Relaxed structures from a DFT study of the reaction BH* → B* + H* (decomposition of an adsorbed fragment; the group's H moves to a surface Si atom that is two bonds from its site) bridging the two atoms of one dimer (Si and Si) on otherwise clean Si0.5Ge0.5(001)-2×1, strained to the lattice of Si (−2.0%)

They can include metastable forms and reference structures, such as a clean host or a free molecule. Learned potentials proposed many of the starting structures, and made any amorphous part.

A slab (BGe55H33Si57), relaxed in r2SCAN+rVV10 with the first 64 atoms held:
146
Lattice="15.3748 0 0 0 15.3748 0 0 0 25" pbc="T T F"
H 1.922 0.803 6.033
H 5.766 0.766 6
H 9.609 0.803 6.033
H 13.453 0.766 6
H 1.922 3.04 6.033
H 9.609 3.04 6.033
H 5.766 3.078 6
H 13.453 3.078 6
H 1.922 4.647 6.033
H 5.766 4.647 6.033
H 9.609 4.61 6
H 13.453 4.61 6
H 1.922 6.884 6.033
H 5.766 6.884 6.033
H 9.609 6.921 6
H 13.453 6.921 6
H 1.922 8.453 6
H 5.766 8.453 6
H 9.609 8.453 6
H 13.453 8.491 6.033
H 13.453 10.728 6.033
H 1.922 10.765 6
H 5.766 10.765 6
H 9.609 10.765 6
H 1.922 12.335 6.033
H 5.766 12.335 6.033
H 9.609 12.297 6
H 13.453 12.335 6.033
H 1.922 14.571 6.033
H 5.766 14.571 6.033
H 9.609 14.609 6
H 13.453 14.571 6.033
Si 1.922 1.922 7.018
Ge 5.766 1.922 7.018
Si 9.609 1.922 7.018
Ge 13.453 1.922 7.018
Si 1.922 5.766 7.018
Si 5.766 5.766 7.018
Ge 9.609 5.766 7.018
Ge 13.453 5.766 7.018
Ge 1.922 9.609 7.018
Ge 5.766 9.609 7.018
Ge 9.609 9.609 7.018
Si 13.453 9.609 7.018
Si 1.922 13.453 7.018
Si 5.766 13.453 7.018
Ge 9.609 13.453 7.018
Si 13.453 13.453 7.018
Si 0 1.922 8.424
Ge 3.844 1.922 8.424
Si 7.687 1.922 8.424
Ge 11.531 1.922 8.424
Ge 0 5.766 8.424
Si 3.844 5.766 8.424
Ge 7.687 5.766 8.424
Ge 11.531 5.766 8.424
Ge 0 9.609 8.424
Si 3.844 9.609 8.424
Si 7.687 9.609 8.424
Si 11.531 9.609 8.424
Ge 0 13.453 8.424
Ge 3.844 13.453 8.424
Si 7.687 13.453 8.424
Si 11.531 13.453 8.424
Si 7.692 0.002 9.777
Si 15.343 0.028 9.807
Ge 7.634 3.821 9.845
Si 11.558 3.843 9.831
Ge 15.297 3.811 9.832
Si 3.848 3.868 9.783
Si 0.019 7.689 9.82
Ge 3.889 7.69 9.82
Ge 3.844 11.501 9.84
Si 7.665 11.532 9.783
Si 11.529 11.532 9.77
Si 15.337 11.532 9.822
Ge 3.871 -0.001 9.866
Ge 7.705 7.71 9.851
Ge 11.579 7.715 9.85
Ge 11.579 15.343 9.863
Si 1.885 0.031 11.122
Ge 1.925 3.815 11.142
Si 1.932 7.723 11.128
Si 1.868 11.512 11.133
Si 9.599 11.536 11.081
Si 9.584 15.362 11.137
Ge 9.621 3.818 11.189
Si 9.648 7.704 11.193
Ge 5.684 3.841 11.313
Si 13.403 3.801 11.286
Ge 13.532 7.706 11.318
Ge 5.787 11.517 11.314
Ge 13.416 11.541 11.271
Ge 5.833 15.367 11.309
Si 13.509 15.371 11.306
Ge 5.796 7.699 11.36
Si 9.57 13.439 12.448
Si 1.922 1.886 12.507
Si 9.585 1.861 12.521
Ge 1.928 5.799 12.515
Si 1.907 9.618 12.476
Si 9.568 9.645 12.452
Ge 1.895 13.469 12.482
Ge 9.609 5.793 12.605
Si 13.428 1.91 12.689
Ge 13.539 5.71 12.74
Si 13.498 9.634 12.74
Si 13.479 13.468 12.717
Ge 5.707 1.913 12.799
Ge 5.778 5.752 12.824
Ge 5.772 13.447 12.815
Ge 5.788 9.623 12.862
Ge 11.446 1.851 14.043
Ge 0.042 2.037 14.022
Si 3.682 9.515 14.047
Ge 11.438 9.603 13.981
Si 0.104 9.704 14.015
Si 0.045 13.274 14.047
Ge 11.443 13.642 13.991
Si 3.674 1.783 14.067
Ge 7.76 2.014 14.126
Si 0.125 5.627 14.118
Si 7.884 9.735 14.078
Si 7.829 13.328 14.058
Si 3.72 13.618 14.083
Ge 7.779 5.694 14.219
Ge 11.571 5.813 14.164
Ge 3.759 5.943 14.177
Si 0.958 7.684 14.802
Ge 2.807 11.57 14.847
Si 8.695 15.343 14.82
Ge 2.814 3.843 14.91
Si 10.522 3.848 14.892
Ge 10.483 11.62 14.886
Ge 0.908 15.315 14.898
Si 8.239 7.773 15.298
Si 10.998 7.751 15.381
Si 0.509 11.489 15.538
Si 0.515 3.827 15.607
Si 3.156 7.797 15.601
Si 8.206 11.545 15.594
Ge 3.284 0.009 15.717
Ge 10.973 0.024 15.702
Ge 8.274 3.809 15.811
B 9.57 7.294 16.587
H 9.601 6.303 17.247

A slab (BGe55H33Si57), relaxed in r2SCAN+rVV10 with the first 64 atoms held:
146
Lattice="15.3748 0 0 0 15.3748 0 0 0 25" pbc="T T F"
H 1.922 0.803 6.033
H 5.766 0.766 6
H 9.609 0.803 6.033
H 13.453 0.766 6
H 1.922 3.04 6.033
H 9.609 3.04 6.033
H 5.766 3.078 6
H 13.453 3.078 6
H 1.922 4.647 6.033
H 5.766 4.647 6.033
H 9.609 4.61 6
H 13.453 4.61 6
H 1.922 6.884 6.033
H 5.766 6.884 6.033
H 9.609 6.921 6
H 13.453 6.921 6
H 1.922 8.453 6
H 5.766 8.453 6
H 9.609 8.453 6
H 13.453 8.491 6.033
H 13.453 10.728 6.033
H 1.922 10.765 6
H 5.766 10.765 6
H 9.609 10.765 6
H 1.922 12.335 6.033
H 5.766 12.335 6.033
H 9.609 12.297 6
H 13.453 12.335 6.033
H 1.922 14.571 6.033
H 5.766 14.571 6.033
H 9.609 14.609 6
H 13.453 14.571 6.033
Si 1.922 1.922 7.018
Ge 5.766 1.922 7.018
Si 9.609 1.922 7.018
Ge 13.453 1.922 7.018
Si 1.922 5.766 7.018
Si 5.766 5.766 7.018
Ge 9.609 5.766 7.018
Ge 13.453 5.766 7.018
Ge 1.922 9.609 7.018
Ge 5.766 9.609 7.018
Ge 9.609 9.609 7.018
Si 13.453 9.609 7.018
Si 1.922 13.453 7.018
Si 5.766 13.453 7.018
Ge 9.609 13.453 7.018
Si 13.453 13.453 7.018
Si 0 1.922 8.424
Ge 3.844 1.922 8.424
Si 7.687 1.922 8.424
Ge 11.531 1.922 8.424
Ge 0 5.766 8.424
Si 3.844 5.766 8.424
Ge 7.687 5.766 8.424
Ge 11.531 5.766 8.424
Ge 0 9.609 8.424
Si 3.844 9.609 8.424
Si 7.687 9.609 8.424
Si 11.531 9.609 8.424
Ge 0 13.453 8.424
Ge 3.844 13.453 8.424
Si 7.687 13.453 8.424
Si 11.531 13.453 8.424
Si 7.668 0 9.79
Si 15.321 0.029 9.813
Ge 7.682 3.818 9.838
Si 11.598 3.848 9.835
Ge 15.336 3.813 9.838
Si 3.89 3.865 9.782
Ge 3.826 7.69 9.818
Ge 7.661 7.714 9.849
Ge 11.537 7.717 9.847
Si 15.341 7.687 9.826
Ge 3.88 11.502 9.836
Si 7.696 11.529 9.765
Si 11.564 11.532 9.774
Si 15.366 11.531 9.817
Ge 3.836 -0.001 9.874
Ge 11.548 15.343 9.861
Si 1.851 0.028 11.147
Ge 1.98 3.812 11.143
Si 1.867 7.717 11.142
Si 1.908 11.509 11.119
Si 9.622 11.534 11.065
Ge 9.667 3.831 11.191
Si 9.595 7.722 11.186
Si 9.559 15.356 11.152
Si 13.47 0.001 11.297
Ge 5.745 3.825 11.3
Si 13.45 3.817 11.297
Ge 5.732 7.699 11.34
Ge 13.471 7.707 11.328
Ge 5.841 11.521 11.295
Ge 13.468 11.538 11.277
Ge 5.791 15.364 11.32
Si 9.639 9.659 12.45
Si 9.597 13.415 12.448
Si 1.927 1.895 12.524
Si 9.601 1.873 12.52
Ge 1.917 5.787 12.531
Si 1.904 9.628 12.472
Ge 1.909 13.446 12.492
Ge 9.655 5.817 12.589
Si 13.447 1.914 12.68
Si 13.499 13.478 12.704
Ge 5.726 1.916 12.816
Ge 5.73 5.746 12.785
Ge 13.497 5.722 12.77
Ge 5.761 9.622 12.829
Si 13.473 9.636 12.754
Ge 5.796 13.43 12.815
Ge 0.043 1.86 14.039
Ge 11.481 2.069 14.05
Si 0.095 9.539 14.005
Si 7.865 9.638 14.019
Si 3.675 9.706 14.042
Ge 11.429 9.725 14.031
Ge 11.471 13.329 13.98
Ge 7.798 1.784 14.122
Si 3.692 1.997 14.083
Si 0.096 5.904 14.114
Si 3.746 13.274 14.08
Si 7.852 13.547 14.062
Si 0.05 13.564 14.067
Ge 3.754 5.633 14.214
Ge 11.505 5.697 14.178
Ge 7.733 5.838 14.16
Si 0.957 3.885 14.846
Si 2.795 7.696 14.815
Si 0.945 11.557 14.782
Si 8.799 11.591 14.843
Ge 2.857 15.309 14.882
Ge 10.556 15.373 14.86
Ge 8.782 3.824 15.003
Si 11.062 7.75 15.296
Si 8.318 7.792 15.364
Si 0.568 7.757 15.522
Si 8.273 15.301 15.61
Si 11.085 3.829 15.662
Ge 3.216 11.488 15.667
Ge 11.07 11.55 15.709
Ge 0.476 15.366 15.688
Ge 3.214 3.742 15.753
B 9.721 7.309 16.586
H 9.676 6.321 17.25

A slab (BGe55H33Si57), relaxed in r2SCAN+rVV10 with the first 64 atoms held:
146
Lattice="15.3748 0 0 0 15.3748 0 0 0 25" pbc="T T F"
H 1.922 0.803 6.033
H 5.766 0.766 6
H 9.609 0.803 6.033
H 13.453 0.766 6
H 1.922 3.04 6.033
H 9.609 3.04 6.033
H 5.766 3.078 6
H 13.453 3.078 6
H 1.922 4.647 6.033
H 5.766 4.647 6.033
H 9.609 4.61 6
H 13.453 4.61 6
H 1.922 6.884 6.033
H 5.766 6.884 6.033
H 9.609 6.921 6
H 13.453 6.921 6
H 1.922 8.453 6
H 5.766 8.453 6
H 9.609 8.453 6
H 13.453 8.491 6.033
H 13.453 10.728 6.033
H 1.922 10.765 6
H 5.766 10.765 6
H 9.609 10.765 6
H 1.922 12.335 6.033
H 5.766 12.335 6.033
H 9.609 12.297 6
H 13.453 12.335 6.033
H 1.922 14.571 6.033
H 5.766 14.571 6.033
H 9.609 14.609 6
H 13.453 14.571 6.033
Si 1.922 1.922 7.018
Ge 5.766 1.922 7.018
Si 9.609 1.922 7.018
Ge 13.453 1.922 7.018
Si 1.922 5.766 7.018
Si 5.766 5.766 7.018
Ge 9.609 5.766 7.018
Ge 13.453 5.766 7.018
Ge 1.922 9.609 7.018
Ge 5.766 9.609 7.018
Ge 9.609 9.609 7.018
Si 13.453 9.609 7.018
Si 1.922 13.453 7.018
Si 5.766 13.453 7.018
Ge 9.609 13.453 7.018
Si 13.453 13.453 7.018
Si 0 1.922 8.424
Ge 3.844 1.922 8.424
Si 7.687 1.922 8.424
Ge 11.531 1.922 8.424
Ge 0 5.766 8.424
Si 3.844 5.766 8.424
Ge 7.687 5.766 8.424
Ge 11.531 5.766 8.424
Ge 0 9.609 8.424
Si 3.844 9.609 8.424
Si 7.687 9.609 8.424
Si 11.531 9.609 8.424
Ge 0 13.453 8.424
Ge 3.844 13.453 8.424
Si 7.687 13.453 8.424
Si 11.531 13.453 8.424
Si 7.676 0.002 9.788
Si 15.316 0.028 9.814
Ge 7.663 3.82 9.84
Si 11.583 3.844 9.841
Ge 15.329 3.811 9.842
Si 3.887 3.866 9.782
Ge 3.84 7.687 9.821
Ge 11.548 7.719 9.842
Si 15.357 7.687 9.817
Ge 3.86 11.505 9.822
Si 7.701 11.525 9.772
Si 11.555 11.531 9.781
Si 15.36 11.536 9.812
Ge 3.833 0 9.877
Ge 7.671 7.713 9.85
Ge 11.552 15.343 9.864
Si 1.845 0.03 11.15
Ge 1.976 3.809 11.142
Si 1.879 7.715 11.138
Si 1.898 11.515 11.117
Si 9.622 11.53 11.101
Ge 9.641 3.795 11.195
Si 9.611 7.708 11.183
Si 9.561 15.37 11.157
Ge 5.8 0.01 11.311
Si 13.472 0.003 11.309
Ge 5.731 3.831 11.311
Si 13.438 3.796 11.3
Ge 5.748 7.682 11.349
Ge 13.488 7.711 11.308
Ge 5.82 11.533 11.261
Ge 13.463 11.567 11.273
Si 1.926 1.896 12.531
Ge 1.925 5.787 12.529
Si 1.907 9.629 12.459
Si 9.643 9.624 12.479
Ge 1.897 13.446 12.494
Si 9.641 13.432 12.456
Si 9.619 1.86 12.562
Ge 9.615 5.802 12.568
Si 13.414 1.908 12.708
Ge 13.525 5.723 12.735
Si 13.516 9.648 12.714
Si 13.46 13.486 12.734
Ge 5.75 1.914 12.826
Ge 5.77 5.746 12.822
Ge 5.722 9.644 12.784
Ge 5.761 13.439 12.778
Ge 0.032 1.86 14.038
Si 0.11 9.547 13.995
Si 3.666 9.711 14.036
Si 7.806 9.703 13.982
Ge 11.499 9.768 14.004
Si 7.814 13.479 14.027
Ge 11.43 13.488 14.038
Ge 11.444 1.86 14.078
Si 3.702 2 14.079
Ge 11.507 5.626 14.084
Si 0.104 5.9 14.11
Si 3.733 13.279 14.078
Si 0.033 13.571 14.071
Ge 7.798 2.058 14.172
Ge 3.767 5.628 14.215
Ge 7.801 5.577 14.179
Si 8.813 0.038 14.837
Si 0.955 3.877 14.847
Si 2.801 7.691 14.805
Si 0.944 11.571 14.779
Si 8.869 11.595 14.844
Ge 2.858 15.32 14.884
Si 8.281 7.73 15.131
Si 11.077 7.709 15.125
Si 10.805 3.762 15.371
Si 0.573 7.76 15.509
Ge 3.217 11.491 15.667
Ge 11.127 11.587 15.671
Ge 11.07 15.337 15.675
Ge 0.477 15.37 15.688
Ge 3.216 3.741 15.752
Ge 8.34 3.816 15.869
B 9.684 7.853 16.382
H 11.577 3.763 16.65

A slab (BGe55H33Si57), relaxed in r2SCAN+rVV10 with the first 64 atoms held:
146
Lattice="15.3748 0 0 0 15.3748 0 0 0 25" pbc="T T F"
H 1.922 0.803 6.033
H 5.766 0.766 6
H 9.609 0.803 6.033
H 13.453 0.766 6
H 1.922 3.04 6.033
H 9.609 3.04 6.033
H 5.766 3.078 6
H 13.453 3.078 6
H 1.922 4.647 6.033
H 5.766 4.647 6.033
H 9.609 4.61 6
H 13.453 4.61 6
H 1.922 6.884 6.033
H 5.766 6.884 6.033
H 9.609 6.921 6
H 13.453 6.921 6
H 1.922 8.453 6
H 5.766 8.453 6
H 9.609 8.453 6
H 13.453 8.491 6.033
H 13.453 10.728 6.033
H 1.922 10.765 6
H 5.766 10.765 6
H 9.609 10.765 6
H 1.922 12.335 6.033
H 5.766 12.335 6.033
H 9.609 12.297 6
H 13.453 12.335 6.033
H 1.922 14.571 6.033
H 5.766 14.571 6.033
H 9.609 14.609 6
H 13.453 14.571 6.033
Si 1.922 1.922 7.018
Ge 5.766 1.922 7.018
Si 9.609 1.922 7.018
Ge 13.453 1.922 7.018
Si 1.922 5.766 7.018
Si 5.766 5.766 7.018
Ge 9.609 5.766 7.018
Ge 13.453 5.766 7.018
Ge 1.922 9.609 7.018
Ge 5.766 9.609 7.018
Ge 9.609 9.609 7.018
Si 13.453 9.609 7.018
Si 1.922 13.453 7.018
Si 5.766 13.453 7.018
Ge 9.609 13.453 7.018
Si 13.453 13.453 7.018
Si 0 1.922 8.424
Ge 3.844 1.922 8.424
Si 7.687 1.922 8.424
Ge 11.531 1.922 8.424
Ge 0 5.766 8.424
Si 3.844 5.766 8.424
Ge 7.687 5.766 8.424
Ge 11.531 5.766 8.424
Ge 0 9.609 8.424
Si 3.844 9.609 8.424
Si 7.687 9.609 8.424
Si 11.531 9.609 8.424
Ge 0 13.453 8.424
Ge 3.844 13.453 8.424
Si 7.687 13.453 8.424
Si 11.531 13.453 8.424
Si 7.667 0 9.797
Si 15.317 0.028 9.814
Ge 7.668 3.82 9.839
Si 11.596 3.85 9.829
Ge 15.339 3.812 9.84
Si 3.894 3.865 9.783
Ge 3.836 7.687 9.817
Ge 7.667 7.713 9.85
Ge 11.545 7.717 9.84
Si 15.352 7.687 9.819
Ge 3.868 11.507 9.826
Si 7.7 11.526 9.772
Si 11.556 11.53 9.78
Si 15.367 11.536 9.811
Ge 3.839 0 9.878
Ge 11.535 15.34 9.869
Si 1.848 0.032 11.146
Ge 1.983 3.811 11.146
Si 1.876 7.717 11.137
Si 1.903 11.516 11.118
Si 9.622 11.527 11.097
Ge 9.663 3.806 11.175
Si 9.609 7.705 11.181
Si 9.549 15.362 11.178
Ge 5.793 0.013 11.331
Si 13.462 0.001 11.298
Ge 5.736 3.822 11.316
Si 13.445 3.807 11.291
Ge 5.74 7.681 11.343
Ge 13.481 7.709 11.31
Ge 5.825 11.547 11.273
Ge 13.469 11.559 11.266
Si 1.924 1.895 12.531
Si 9.549 1.885 12.538
Ge 1.923 5.791 12.529
Si 1.902 9.629 12.46
Si 9.636 9.622 12.469
Si 9.583 13.41 12.482
Ge 1.901 13.451 12.492
Ge 9.607 5.8 12.569
Si 13.432 1.91 12.686
Ge 13.518 5.722 12.744
Si 13.511 9.647 12.716
Si 13.486 13.484 12.717
Ge 5.764 5.745 12.814
Ge 5.712 9.641 12.773
Ge 5.785 13.442 12.811
Ge 5.767 1.921 12.853
Ge 0.033 1.859 14.041
Ge 11.444 1.994 14.027
Si 0.105 9.544 13.997
Si 3.662 9.709 14.034
Si 7.793 9.689 13.961
Ge 11.488 9.766 13.994
Ge 11.46 13.33 14.011
Si 3.702 1.998 14.076
Ge 11.494 5.635 14.095
Si 0.102 5.902 14.111
Si 3.737 13.282 14.077
Si 0.044 13.57 14.072
Si 7.819 13.567 14.096
Ge 7.832 1.972 14.18
Ge 3.766 5.627 14.215
Ge 7.786 5.554 14.174
Si 0.955 3.879 14.847
Si 2.8 7.689 14.805
Si 0.947 11.565 14.778
Si 8.771 11.609 14.842
Ge 2.857 15.32 14.884
Ge 10.476 15.344 14.887
Si 8.264 7.718 15.12
Si 11.056 7.719 15.122
Si 10.724 3.803 15.406
Si 0.57 7.76 15.514
Si 8.202 -0.002 15.571
Ge 3.212 3.737 15.749
Ge 3.217 11.492 15.664
Ge 11.051 11.529 15.705
Ge 0.474 15.369 15.692
Ge 8.261 3.783 15.864
B 9.659 7.871 16.376
H 11.542 3.758 16.655
